Relaxed structures from a DFT study of these cases:
- an O vacancy with added H near the interface of amorphous Al2O3 on amorphous SiO2
- an O vacancy near the interface of amorphous Al2O3 on amorphous SiO2

They can include metastable forms and reference structures, such as a clean host or a free molecule. Learned potentials proposed many of the starting structures, and made any amorphous part.

A periodic cell (Al52HO147Si35, charge -1), relaxed in r2SCAN:
235
Lattice="11 0 0 0 11 0 0 0 24.3453" pbc="T T T"
Al 2.392 8.463 0.006
Al 5.357 1.006 0.122
Al 2.471 2.905 0.116
O 2.897 6.344 0.179
O 1.006 1.96 0.328
Si 7.108 7.41 0.295
Si 8.878 5.145 0.401
O 4.193 8.734 0.366
O 4.027 2.112 0.467
Al 5.981 4.801 0.556
O 2.386 10.332 0.555
Al 0.862 0.228 0.732
Al 10.477 2.793 0.849
O 7.632 4.337 1.113
O 9.417 1.503 1.184
O 6.019 6.525 1.172
Al 9.838 7.757 1.225
O 8.077 8.273 1.308
O 9.546 6.03 1.617
O 1.823 8.021 1.615
Al 3.825 10.061 1.601
O 5.159 0.206 1.731
O 2.623 3.672 1.74
Al 2.361 6.353 1.906
O 5.425 4.014 1.996
Al 4.142 2.893 2.153
O 10.889 3.522 2.395
O 0.625 10.866 2.472
Al 8.516 1.219 2.604
O 10.467 8.56 2.584
Al 1.256 9.192 2.825
O 7.508 10.786 2.84
O 1.148 5.536 2.854
Al 5.392 6.758 2.924
Al 7.094 4.064 2.975
Al 10.294 5.135 2.971
O 5.864 8.409 3.019
Al 7.477 9.036 2.97
O 7.087 2.229 3.107
Al 1.501 3.692 3.16
O 3.636 6.468 3.174
O 3.079 9.891 3.161
Al 5.921 0.831 3.295
O 4.411 1.995 3.634
O 8.723 4.383 3.638
O 1.667 1.998 3.843
Al 0.359 0.852 3.921
O 6.248 5.505 3.867
O 9.638 1.33 3.976
O 10.17 6.233 4.319
Al 10.251 7.968 4.336
O 8.447 8.354 4.266
O 2.694 4.108 4.421
O 1.068 8.434 4.362
Al 3.815 10.253 4.728
O 5.525 10.811 4.716
Al 2.941 5.81 4.796
Al 3.129 2.367 4.978
Al 9.068 5.162 5.305
Al 9.46 2.314 5.441
O 10.906 3.28 5.443
O 0.335 10.864 5.444
O 3.003 0.58 5.598
Al 6.121 5.868 5.697
O 3.379 8.849 5.703
O 4.317 5.65 5.82
O 7.862 6.289 5.834
O 8.379 3.573 6.024
Al 7.703 8.128 5.981
Al 1.483 8.362 6.05
O 1.92 6.618 6.148
O 5.927 7.655 6.083
O 8.05 10.031 6.065
O 10.447 8.39 6.215
Al 6.554 10.977 6.248
Al 9.774 10.343 6.481
Al 1.642 0.183 6.62
O 6.595 1.6 6.722
O 3.462 2.969 6.68
O 10.21 5.471 6.71
O 9.579 1.172 6.753
Al 4.614 8.503 6.896
Al 10.955 3.947 7.039
O 6.056 4.513 6.951
Al 7.129 3.148 7.162
Al 4.311 4.512 7.264
O 5.661 9.888 7.255
O 1.65 9.594 7.446
Al 9.868 6.945 7.599
O 1.263 1.466 7.748
O 1.513 4.262 7.723
O 8.375 8.037 7.695
Al 1.862 5.969 7.842
Al 2.489 2.825 8.269
O 10.077 10.443 8.276
Al 10.492 1.298 8.354
O 10.103 3.118 8.397
O 3.549 5.852 8.36
O 0.501 6.993 8.468
O 3.982 8.755 8.568
O 8.93 5.866 8.887
O 7.395 3.424 8.958
O 4.248 3.567 8.957
Al 5.741 9.56 9.008
Al 2.421 9.407 9.05
Al 8.893 9.49 9.192
O 7.361 10.406 9.34
Al 9.026 4.163 9.373
Al 8.002 7.296 9.489
O 5.059 0.083 9.704
O 6.267 7.925 9.667
Al 5.827 3.663 9.812
O 1.897 2.759 9.968
O 2.432 10.884 10.011
O 10.838 1.022 10.207
Al 3.697 5.359 10.168
O 1.739 5.487 10.228
Al 0.657 6.916 10.253
O 5.557 5.253 10.445
O 1.879 8.246 10.355
Al 6.655 0.64 10.482
Al 1.602 1.265 10.843
O 8.27 1.256 10.922
O 9.826 4.152 10.947
H 9.511 10.036 10.979
O 5.917 2.403 11.078
O 4.014 6.903 11.116
Al 4.03 10.83 11.11
Si 9.634 0.501 11.221
O 7.801 6.633 11.175
Al 5.912 6.933 11.181
Al 1.48 3.988 11.3
O 10.43 7.244 11.387
Si 2.946 7.999 11.645
O 3.294 4.156 11.71
O 3.671 9.356 11.93
O 5.813 10.924 11.936
O 3.121 1.019 12.075
O 0.938 2.357 12.233
O 7.605 3.96 12.231
Si 9.053 7.045 12.175
Si 9.175 4.297 12.43
Si 6.434 2.955 12.574
O 10.145 0.648 12.749
O 0.91 4.934 12.682
O 2.05 7.38 12.82
O 6.02 7.752 12.767
O 9.229 5.743 13.13
O 8.581 8.28 13.115
O 5.309 3.848 13.324
Si 3.704 4.028 13.293
Si 10.781 2.024 13.354
Si 6.096 0.248 13.493
O 6.863 1.69 13.499
O 9.726 3.206 13.463
Si 1.669 5.992 13.594
Si 3.256 1.119 13.708
Si 7.079 8.412 13.767
O 3.115 2.696 14.041
O 3.097 5.311 14.082
O 6.891 10.014 14.119
O 4.664 0.506 14.201
O 2.138 0.215 14.439
O 0.715 6.444 14.8
O 0.156 1.742 14.892
O 7.05 7.722 15.239
Si 1.089 0.638 15.597
Si 10.994 6.544 16.212
O 0.279 10.38 16.16
O 9.818 5.446 16.444
O 10.334 8.009 16.446
O 1.879 1.321 16.808
Si 6.873 7.846 16.828
O 5.404 7.299 17.239
O 1.137 6.318 17.324
O 7.099 9.424 17.285
Si 10.695 9.354 17.261
O 8.158 1.199 17.581
O 7.803 6.737 17.556
O 1.732 3.768 17.652
Si 8.852 5.533 17.749
O 8.2 4.028 17.944
O 3.21 8.338 17.914
O 9.451 10 18.042
Si 1.893 2.242 18.11
Si 7.966 10.599 18.053
Si 1.867 5.254 18.267
O 3.425 5.707 18.295
Si 4.226 7.13 18.296
O 0.714 8.995 18.448
Si 8.015 2.53 18.57
O 3.316 2.029 18.859
O 9.756 6.075 18.989
Si 2.211 9.007 18.986
O 0.76 1.738 19.18
O 6.524 2.295 19.201
O 2.629 10.527 19.23
O 7.285 10.776 19.527
O 1.113 5.21 19.712
O 9.059 2.433 19.831
O 4.731 7.294 19.846
Si 3.334 0.794 19.91
Si 6.337 0.96 20.127
O 4.837 0.403 20.209
Si 10.674 5.733 20.281
O 2.349 8.132 20.342
Si 0.8 1.411 20.787
O 9.709 4.707 21.066
Si 3.672 7.528 21.064
O 10.947 0.131 21.248
O 2.382 1.221 21.176
Si 9.585 3.134 21.213
O 0.004 6.826 21.386
O 6.635 1.356 21.631
O 0.09 2.633 21.56
O 3.363 6.19 21.895
O 4.31 8.619 22.07
O 9.927 8.98 22.072
O 8.577 2.821 22.427
Si 10.099 10.516 22.507
Si 0.01 7.885 22.595
O 8.659 0.213 22.709
Si 7.712 1.51 22.809
O 1.523 8.374 22.888
O 2.483 4.07 23.224
Si 3.428 5.363 23.287
O 5.151 10.727 23.349
Si 5.072 9.155 23.362
O 6.48 8.374 23.541
O 4.963 4.902 23.553
O 7.982 6.24 23.887
O 10.842 10.52 23.92
O 10.471 7.396 24.033
O 6.873 1.751 24.159
O 9.982 4.158 24.206

A periodic cell (Al52HO147Si35, net moment 1 μB), relaxed in r2SCAN:
235
Lattice="11 0 0 0 11 0 0 0 24.3453" pbc="T T T"
Al 2.319 8.394 0.049
Al 5.249 1.024 0.114
Al 2.402 2.942 0.167
O 2.799 6.356 0.196
O 0.97 1.947 0.314
Si 7.086 7.461 0.309
Si 8.844 5.179 0.431
O 4.127 8.7 0.361
O 3.975 2.184 0.526
Al 5.906 4.85 0.559
O 2.316 10.286 0.561
Al 0.819 0.211 0.7
Al 10.448 2.831 0.771
O 9.373 1.548 1.103
O 7.557 4.373 1.102
O 5.984 6.567 1.168
Al 9.807 7.728 1.33
O 8.046 8.278 1.374
Al 3.75 10.018 1.59
O 5.057 0.185 1.708
O 9.509 5.994 1.697
O 1.773 7.998 1.704
O 2.507 3.73 1.796
Al 2.31 6.311 1.934
O 5.339 4.108 2.036
Al 4.043 2.99 2.202
O 10.876 3.571 2.299
Al 8.416 1.24 2.46
O 0.594 10.87 2.463
O 10.413 8.595 2.676
O 7.417 10.833 2.736
Al 7.017 4.092 2.923
Al 5.376 6.789 2.909
Al 7.358 9.104 2.935
Al 1.176 9.179 2.898
O 7.004 2.254 3.029
O 1.141 5.598 3.025
O 5.752 8.467 2.994
Al 10.299 5.126 3.102
Al 5.849 0.862 3.205
O 3.637 6.444 3.155
O 3.009 9.871 3.172
Al 1.369 3.733 3.308
O 4.335 1.967 3.603
O 8.671 4.196 3.612
Al 0.292 0.86 3.864
O 9.547 1.365 3.881
O 6.324 5.587 3.863
O 1.538 2.042 3.991
O 9.891 6.412 4.231
O 8.3 8.633 4.327
O 2.779 4.043 4.391
Al 10.089 8.116 4.448
O 0.902 8.587 4.565
Al 9.436 2.947 4.726
Al 2.974 5.737 4.726
Al 3.83 10.285 4.666
O 5.525 10.881 4.677
O 10.84 4.073 4.801
Al 3.122 2.328 4.986
O 0.235 10.928 5.409
Al 9.209 5.378 5.469
O 2.955 0.518 5.589
O 3.492 8.823 5.617
Al 6.138 5.905 5.695
O 4.345 5.641 5.778
O 8.493 3.771 6.048
O 7.866 6.311 6.013
O 5.979 7.695 6.007
Al 7.829 8.089 5.984
Al 1.822 8.299 5.995
O 1.942 6.55 6.059
Al 6.478 0.19 6.202
Al 9.736 0.479 6.209
O 10.272 2.125 6.17
O 9.782 8.11 6.301
O 8.189 10.639 6.277
Al 1.573 0.106 6.599
O 6.561 1.815 6.641
O 3.535 2.925 6.668
Al 10.819 3.732 6.848
O 10.345 5.458 6.849
Al 4.728 8.554 6.822
O 6.074 4.608 7.005
Al 7.208 3.297 7.132
Al 4.325 4.501 7.227
O 5.654 10.014 7.175
O 1.658 9.484 7.396
O 1.436 4.063 7.546
Al 1.744 5.789 7.707
Al 9.961 6.978 7.74
O 1.41 1.357 7.81
O 9.98 0.098 7.947
Al 8.639 9.872 8.055
Al 2.549 2.777 8.249
O 3.43 5.736 8.303
O 10.145 3.091 8.492
O 0.605 6.936 8.493
O 4.065 8.728 8.484
Al 10.833 1.466 8.718
O 8.829 5.883 8.831
O 9.21 8.354 8.808
O 7.446 3.432 8.939
Al 5.775 9.588 8.935
O 4.255 3.535 8.977
Al 2.493 9.34 9.025
O 7.398 10.443 9.164
Al 9.051 4.185 9.369
Al 8.002 7.297 9.523
O 5.125 0.042 9.722
O 6.35 7.983 9.673
Al 5.87 3.64 9.786
O 1.838 2.651 9.945
O 2.54 10.797 10.02
Al 3.696 5.286 10.129
O 1.755 5.385 10.258
Al 0.753 6.855 10.274
O 1.958 8.197 10.347
O 10.982 0.761 10.354
O 5.603 5.249 10.392
Al 6.748 0.594 10.467
O 8.389 1.069 10.94
Al 1.727 1.159 10.931
O 9.883 4.185 10.922
O 6.028 2.36 11.035
O 4.048 6.846 11.097
H 9.566 9.792 11.103
Al 4.127 10.746 11.141
O 7.869 6.728 11.182
Al 5.925 6.919 11.19
Si 9.698 0.232 11.309
Al 1.496 3.905 11.322
O 10.413 7.266 11.275
O 3.325 4.06 11.684
Si 2.991 7.943 11.66
O 5.898 10.873 11.93
O 3.741 9.28 11.971
O 3.201 0.944 12.096
O 7.666 3.952 12.192
Si 9.131 7.026 12.214
O 0.99 2.275 12.254
Si 9.242 4.254 12.414
Si 6.508 2.924 12.544
O 0.935 4.858 12.706
O 10.202 0.523 12.823
O 2.045 7.298 12.783
O 6.078 7.719 12.773
O 9.314 5.701 13.114
O 8.648 8.22 13.189
O 5.369 3.818 13.263
Si 3.76 3.973 13.267
Si 10.816 1.932 13.363
O 9.754 3.117 13.406
Si 6.177 0.212 13.491
O 6.929 1.663 13.473
Si 1.702 5.92 13.612
Si 3.328 1.067 13.741
Si 7.124 8.368 13.806
O 3.197 2.648 14.039
O 3.157 5.265 14.042
O 6.972 9.981 14.117
O 4.744 0.454 14.201
O 2.194 0.18 14.46
O 0.768 6.369 14.832
O 0.211 1.721 14.903
O 7.037 7.686 15.27
Si 1.133 0.609 15.617
Si 0.014 6.499 16.238
O 0.299 10.361 16.163
O 10.375 7.979 16.423
O 9.819 5.421 16.464
O 1.934 1.297 16.812
Si 6.855 7.795 16.868
O 5.396 7.206 17.261
Si 10.694 9.329 17.251
O 7.055 9.376 17.32
O 1.126 6.262 17.373
O 8.131 1.156 17.583
O 7.816 6.707 17.582
O 1.634 3.702 17.72
Si 8.855 5.492 17.778
O 3.163 8.203 17.886
O 8.2 3.986 17.953
O 9.424 9.954 18.005
Si 1.855 2.174 18.147
Si 7.94 10.559 18.066
Si 1.836 5.186 18.322
O 3.408 5.596 18.316
Si 4.2 7.025 18.301
O 0.7 8.988 18.453
Si 7.995 2.488 18.576
O 3.258 2.014 18.943
Si 2.213 8.957 18.946
O 9.748 6.017 19.034
O 2.722 10.463 19.09
O 0.71 1.569 19.152
O 6.499 2.263 19.198
O 7.272 10.752 19.546
O 9.029 2.37 19.843
O 1.102 5.184 19.776
Si 3.311 0.709 19.907
O 4.686 7.228 19.851
Si 6.317 0.939 20.14
O 4.82 0.377 20.245
Si 10.647 5.668 20.342
O 2.328 8.153 20.348
Si 0.731 1.271 20.766
O 9.678 4.619 21.098
Si 3.636 7.514 21.062
O 10.771 0.075 21.249
O 2.296 0.992 21.163
Si 9.591 3.041 21.225
O 0.121 2.567 21.506
O 10.955 6.735 21.484
O 6.614 1.368 21.639
O 3.277 6.196 21.906
O 4.322 8.58 22.06
O 9.855 8.886 22.136
O 8.66 2.652 22.48
Si 9.982 10.436 22.533
Si 10.967 7.826 22.663
O 8.508 0.051 22.775
Si 7.671 1.427 22.843
O 1.475 8.348 22.914
O 2.401 4.083 23.256
Si 3.34 5.377 23.293
O 5.003 10.745 23.348
Si 5.006 9.168 23.368
O 4.878 4.933 23.572
O 6.454 8.466 23.6
O 7.976 6.302 23.92
O 10.765 10.51 23.923
O 10.477 7.388 24.145
O 6.805 1.706 24.179
O 9.917 4.205 24.166

A periodic cell (Al52HO147Si35, charge -1), relaxed in r2SCAN:
235
Lattice="11 0 0 0 11 0 0 0 24.3453" pbc="T T T"
Al 2.394 8.448 0.046
Al 5.359 1.005 0.141
Al 2.501 2.919 0.145
O 2.886 6.351 0.205
Si 7.125 7.434 0.294
O 1.042 1.965 0.355
Si 8.89 5.16 0.415
O 4.201 8.712 0.367
O 4.074 2.16 0.502
Al 5.99 4.833 0.598
O 2.41 10.317 0.593
Al 0.898 0.228 0.755
Al 10.507 2.808 0.849
O 7.641 4.357 1.136
O 9.435 1.531 1.18
O 6.05 6.555 1.196
Al 9.838 7.778 1.255
O 8.082 8.308 1.308
O 9.559 6.044 1.633
Al 3.858 10.016 1.635
O 5.156 0.203 1.745
O 1.854 8.022 1.681
O 2.641 3.7 1.765
Al 2.384 6.344 1.939
O 5.434 4.099 2.073
Al 4.169 2.944 2.186
O 10.919 3.54 2.396
O 0.634 10.873 2.494
Al 8.52 1.258 2.589
O 10.497 8.56 2.617
O 7.507 10.829 2.815
O 1.179 5.541 2.91
Al 5.426 6.793 2.947
Al 7.42 9.083 2.948
Al 1.258 9.199 2.883
Al 7.127 4.112 3.008
Al 10.322 5.151 2.983
O 5.788 8.482 2.967
O 7.095 2.272 3.102
Al 1.519 3.696 3.192
O 3.676 6.457 3.193
O 3.08 9.887 3.192
Al 5.94 0.864 3.284
O 4.429 2.001 3.639
O 8.76 4.397 3.663
Al 0.348 0.877 3.924
O 1.678 2.004 3.874
O 6.354 5.605 3.923
O 9.627 1.361 3.97
O 8.37 8.361 4.204
O 10.184 6.263 4.318
O 2.759 4.093 4.428
Al 10.188 7.998 4.35
O 1.021 8.514 4.48
Al 3.877 10.279 4.713
O 5.559 10.846 4.705
Al 3.027 5.776 4.805
Al 3.163 2.352 4.992
Al 9.136 5.18 5.33
Al 9.445 2.348 5.433
O 10.898 3.314 5.406
O 0.295 10.895 5.441
O 3.012 0.548 5.604
O 3.551 8.8 5.638
O 4.407 5.725 5.83
Al 6.239 5.95 5.764
O 8.385 3.621 6.032
O 8.016 6.356 5.998
Al 7.917 8.224 6.045
Al 1.841 8.336 5.982
O 1.986 6.595 6.147
O 10.004 8.394 6.147
O 8.018 10.092 6.08
O 6.095 7.714 6.176
Al 6.535 0.03 6.26
Al 9.744 10.378 6.455
Al 1.618 0.165 6.597
O 6.576 1.663 6.687
O 3.527 2.978 6.671
O 10.301 5.478 6.716
O 9.553 1.211 6.753
Al 4.726 8.505 6.912
Al 0.003 3.936 7.021
O 6.103 4.584 6.992
Al 7.139 3.184 7.17
Al 4.346 4.557 7.27
O 5.615 9.975 7.267
O 1.699 9.53 7.359
Al 9.794 6.927 7.567
O 1.286 1.478 7.697
O 1.563 4.248 7.689
Al 1.834 5.963 7.873
O 8.434 8.171 7.973
O 10.15 10.425 8.199
Al 10.515 1.321 8.332
Al 2.538 2.818 8.255
O 10.12 3.151 8.36
O 3.542 5.874 8.357
O 0.444 7.01 8.465
O 3.99 8.741 8.543
O 4.267 3.597 8.949
O 8.874 5.881 8.862
O 7.399 3.424 8.961
Al 2.418 9.378 9.024
Al 5.706 9.607 9.021
Al 9.027 4.165 9.347
Al 8.93 9.73 9.308
O 7.301 10.419 9.326
Al 7.902 7.277 9.483
O 5.024 0.122 9.709
O 6.24 7.965 9.707
Al 5.839 3.671 9.825
O 1.937 2.738 9.943
O 2.402 10.854 9.977
O 10.832 1.097 10.124
Al 3.696 5.341 10.157
O 1.726 5.456 10.174
Al 0.651 6.88 10.25
H 8.883 8.405 10.222
O 1.872 8.213 10.327
O 5.555 5.268 10.433
Al 6.65 0.669 10.502
Al 1.548 1.242 10.794
O 8.249 1.305 10.933
O 9.815 4.17 10.91
Si 9.57 0.333 11.025
O 5.874 2.41 11.085
O 3.991 6.881 11.126
Al 4.005 10.831 11.107
O 7.767 6.61 11.173
Al 5.879 6.931 11.209
Al 1.474 3.948 11.279
O 10.384 7.203 11.336
Si 2.923 7.986 11.636
O 3.284 4.153 11.695
O 3.657 9.339 11.903
O 5.796 10.915 11.93
O 3.084 0.993 12.068
O 0.913 2.33 12.187
O 7.57 3.968 12.202
Si 9.033 6.985 12.178
Si 9.154 4.239 12.39
O 10.166 0.504 12.568
Si 6.414 2.952 12.574
O 0.896 4.927 12.637
O 2.008 7.369 12.799
O 6.001 7.745 12.786
O 9.232 5.679 13.114
O 8.573 8.222 13.121
Si 10.71 1.884 13.225
O 5.292 3.853 13.325
Si 3.685 4.018 13.283
O 9.672 3.088 13.366
Si 6.087 0.24 13.485
O 6.838 1.69 13.503
Si 1.638 5.974 13.573
Si 3.239 1.101 13.697
Si 7.076 8.402 13.773
O 3.098 2.682 14.021
O 3.066 5.3 14.067
O 6.895 10.008 14.105
O 4.652 0.492 14.189
O 2.146 0.192 14.454
O 0.053 1.599 14.778
O 0.677 6.417 14.781
O 7.046 7.723 15.249
Si 1.037 0.603 15.556
Si 10.979 6.527 16.206
O 0.298 10.321 16.164
O 9.811 5.428 16.463
O 10.308 7.985 16.456
O 1.754 1.37 16.763
Si 6.869 7.849 16.837
O 5.397 7.309 17.246
O 1.139 6.322 17.305
Si 10.687 9.325 17.27
O 7.097 9.427 17.291
O 8.154 1.202 17.596
O 7.794 6.736 17.566
O 1.713 3.784 17.662
Si 8.845 5.537 17.767
O 3.203 8.346 17.933
O 8.193 4.033 17.973
O 9.451 10.001 18.042
Si 1.849 2.247 18.085
Si 7.965 10.6 18.059
Si 1.86 5.268 18.267
O 3.419 5.714 18.298
Si 4.221 7.135 18.304
O 0.694 8.958 18.468
Si 8.012 2.531 18.587
O 3.292 1.996 18.787
O 9.749 6.094 19.003
Si 2.191 8.997 19.005
O 0.74 1.759 19.187
O 6.524 2.298 19.226
O 2.59 10.522 19.253
O 7.281 10.772 19.533
O 1.11 5.242 19.716
O 9.057 2.429 19.847
Si 3.321 0.802 19.882
O 4.728 7.289 19.854
Si 6.332 0.954 20.136
O 4.824 0.414 20.189
Si 10.669 5.749 20.293
O 2.342 8.123 20.361
Si 0.804 1.432 20.791
O 9.707 4.712 21.069
Si 3.675 7.531 21.074
O 2.395 1.27 21.154
Si 9.575 3.141 21.224
O 10.986 0.134 21.265
O 10.997 6.826 21.419
O 6.631 1.322 21.649
O 0.078 2.635 21.581
O 3.377 6.2 21.922
O 4.321 8.631 22.063
O 9.948 8.995 22.096
O 8.552 2.841 22.431
Si 10.13 10.532 22.523
Si 0.021 7.893 22.621
O 8.694 0.237 22.716
Si 7.715 1.511 22.817
O 1.538 8.369 22.919
O 2.494 4.077 23.248
Si 3.432 5.375 23.313
Si 5.067 9.16 23.364
O 5.128 10.732 23.368
O 6.485 8.389 23.539
O 4.965 4.92 23.6
O 7.999 6.257 23.899
O 10.87 10.538 23.939
O 10.483 7.422 24.067
O 6.883 1.734 24.176
O 9.992 4.173 24.215

A periodic cell (Al52HO147Si35, net moment 1 μB), relaxed in r2SCAN:
235
Lattice="11 0 0 0 11 0 0 0 24.3453" pbc="T T T"
Al 2.384 8.412 0.041
Al 5.345 1 0.133
Al 2.49 2.91 0.143
O 2.874 6.337 0.199
Si 7.121 7.417 0.244
O 1.038 1.949 0.366
Si 8.894 5.154 0.411
O 4.19 8.698 0.352
O 4.065 2.161 0.51
Al 5.993 4.814 0.584
O 2.386 10.292 0.595
Al 0.88 0.21 0.755
Al 10.508 2.807 0.844
O 7.645 4.348 1.138
O 9.429 1.536 1.171
O 6.06 6.544 1.173
Al 9.844 7.762 1.226
O 8.085 8.312 1.243
O 9.537 6.04 1.647
Al 3.839 10.001 1.614
O 5.133 0.193 1.74
O 1.858 7.996 1.69
O 2.624 3.704 1.769
Al 2.376 6.313 1.932
O 5.429 4.106 2.075
Al 4.159 2.951 2.182
O 10.908 3.545 2.397
O 0.618 10.859 2.503
Al 8.501 1.271 2.566
O 10.506 8.534 2.596
Al 7.402 9.099 2.825
O 7.488 10.841 2.782
Al 5.423 6.783 2.91
O 5.786 8.475 2.936
Al 1.252 9.184 2.873
Al 7.125 4.113 2.999
Al 10.309 5.149 2.995
O 1.179 5.539 2.954
O 7.079 2.275 3.107
Al 1.503 3.686 3.201
O 3.679 6.438 3.18
O 3.061 9.87 3.18
Al 5.92 0.865 3.264
O 4.406 1.993 3.634
O 8.752 4.384 3.693
Al 0.315 0.861 3.921
O 1.641 1.996 3.901
O 6.356 5.616 3.917
O 9.603 1.369 3.957
O 8.372 8.394 4.086
O 10.155 6.276 4.325
Al 10.181 8.004 4.329
O 2.756 4.071 4.434
O 0.966 8.544 4.509
Al 3.853 10.284 4.689
O 5.538 10.844 4.69
Al 3.018 5.759 4.779
Al 3.145 2.339 4.991
Al 9.415 2.393 5.392
O 10.869 3.357 5.404
Al 9.126 5.202 5.353
O 0.234 10.89 5.456
O 2.983 0.532 5.602
O 3.529 8.796 5.605
Al 6.213 5.939 5.748
O 4.396 5.716 5.821
Al 7.869 8.224 5.8
O 7.987 6.398 5.998
Al 1.845 8.325 5.973
O 8.372 3.651 6.061
O 1.984 6.586 6.135
O 6.084 7.731 6.129
O 7.953 10.047 6.111
Al 6.479 0.029 6.25
O 9.835 8.365 6.18
Al 9.671 10.422 6.463
Al 1.581 0.15 6.585
O 9.498 1.25 6.718
O 6.549 1.656 6.689
O 3.52 2.96 6.684
O 10.292 5.509 6.735
Al 4.697 8.493 6.87
Al 10.979 3.956 7.025
O 6.097 4.589 7.002
Al 7.123 3.175 7.172
Al 4.34 4.543 7.262
O 5.556 9.971 7.251
O 1.655 9.513 7.352
Al 9.821 6.956 7.623
O 1.263 1.463 7.695
O 1.548 4.239 7.691
Al 1.851 5.95 7.862
Al 2.514 2.806 8.25
O 10.084 10.516 8.212
Al 10.494 1.33 8.302
O 3.559 5.866 8.339
O 10.125 3.137 8.384
O 0.472 6.98 8.469
O 8.768 8.179 8.512
O 3.946 8.71 8.503
O 8.717 5.753 8.731
O 7.383 3.363 8.966
O 4.262 3.606 8.971
Al 2.39 9.363 9.014
Al 5.646 9.536 8.985
Al 8.998 4.125 9.346
Al 8.938 9.768 9.336
Al 7.747 7.057 9.387
O 7.246 10.262 9.353
O 6.161 7.848 9.587
O 4.984 0.065 9.691
Al 5.84 3.645 9.83
O 1.935 2.719 9.951
O 2.393 10.831 9.984
O 10.852 1.037 10.139
Al 3.726 5.328 10.132
O 1.762 5.449 10.163
Al 0.671 6.867 10.25
O 1.888 8.199 10.326
O 5.612 5.262 10.438
Al 6.575 0.569 10.451
O 8.224 1.105 10.598
Al 1.589 1.225 10.824
H 9.504 9.681 10.798
O 9.832 4.35 10.884
O 5.923 2.388 11.088
O 7.786 6.781 11.117
O 3.998 6.859 11.13
Al 3.988 10.8 11.113
Si 9.638 1.368 11.227
Al 5.859 6.946 11.218
O 10.34 7.308 11.211
Al 1.532 3.959 11.275
Si 2.927 7.969 11.635
O 3.335 4.145 11.68
O 3.679 9.31 11.907
O 5.785 10.899 11.927
O 3.084 0.982 12.065
Si 9.049 7.12 12.136
O 0.95 2.351 12.227
O 7.675 3.912 12.21
Si 9.232 4.348 12.406
Si 6.465 2.949 12.571
O 0.928 4.964 12.599
O 10.026 0.751 12.702
O 2.002 7.382 12.802
O 6.017 7.742 12.787
O 9.217 5.814 13.067
O 8.573 8.317 13.109
O 5.348 3.862 13.309
Si 3.738 4.033 13.27
Si 10.769 2.067 13.372
Si 6.093 0.239 13.481
O 6.899 1.663 13.459
O 9.849 3.368 13.521
Si 1.665 5.98 13.579
Si 3.245 1.122 13.699
Si 7.081 8.413 13.79
O 3.129 2.707 14.001
O 3.109 5.318 14.036
O 6.86 10.007 14.13
O 4.667 0.535 14.178
O 2.14 0.224 14.446
O 0.701 6.379 14.789
O 0.139 1.716 14.891
O 7.068 7.713 15.249
Si 1.077 0.619 15.605
O 0.276 10.348 16.142
Si 10.992 6.507 16.214
O 10.345 7.979 16.431
O 9.812 5.418 16.453
O 1.852 1.302 16.822
Si 6.878 7.829 16.844
O 5.407 7.275 17.235
O 1.144 6.284 17.314
Si 10.694 9.325 17.251
O 7.094 9.406 17.299
O 8.16 1.18 17.601
O 7.809 6.72 17.567
O 1.723 3.739 17.674
Si 8.851 5.51 17.765
O 3.212 8.314 17.914
O 8.2 4.007 17.965
O 9.452 9.973 18.031
Si 1.882 2.213 18.134
Si 7.968 10.579 18.068
Si 1.871 5.23 18.273
O 3.43 5.68 18.288
Si 4.228 7.104 18.293
O 0.717 8.973 18.436
Si 8.016 2.51 18.594
O 3.31 1.995 18.869
O 9.762 6.052 19
Si 2.209 8.98 18.985
O 0.754 1.705 19.209
O 6.528 2.273 19.229
O 2.632 10.495 19.248
O 7.294 10.754 19.546
O 1.125 5.206 19.722
O 4.728 7.266 19.845
Si 3.337 0.764 19.926
O 9.06 2.412 19.857
Si 6.343 0.935 20.15
O 4.841 0.381 20.229
Si 10.682 5.716 20.291
O 2.335 8.095 20.338
Si 0.802 1.376 20.815
O 9.73 4.684 21.085
Si 3.668 7.514 21.057
O 2.387 1.192 21.195
Si 9.59 3.112 21.235
O 10.96 0.092 21.289
O 0.003 6.814 21.397
O 0.088 2.594 21.593
O 6.641 1.326 21.658
O 3.374 6.19 21.919
O 4.296 8.631 22.043
O 9.916 8.954 22.131
O 8.578 2.812 22.455
Si 10.102 10.494 22.547
Si 0.018 7.86 22.613
O 8.668 0.2 22.748
Si 7.717 1.496 22.834
O 1.526 8.36 22.914
O 2.482 4.065 23.246
Si 3.424 5.361 23.303
Si 5.049 9.15 23.342
O 5.117 10.722 23.367
O 6.464 8.367 23.501
O 4.955 4.902 23.6
O 8.001 6.233 23.876
O 10.837 10.5 23.969
O 10.503 7.351 24.06
O 6.873 1.729 24.189
O 10.006 4.177 24.219
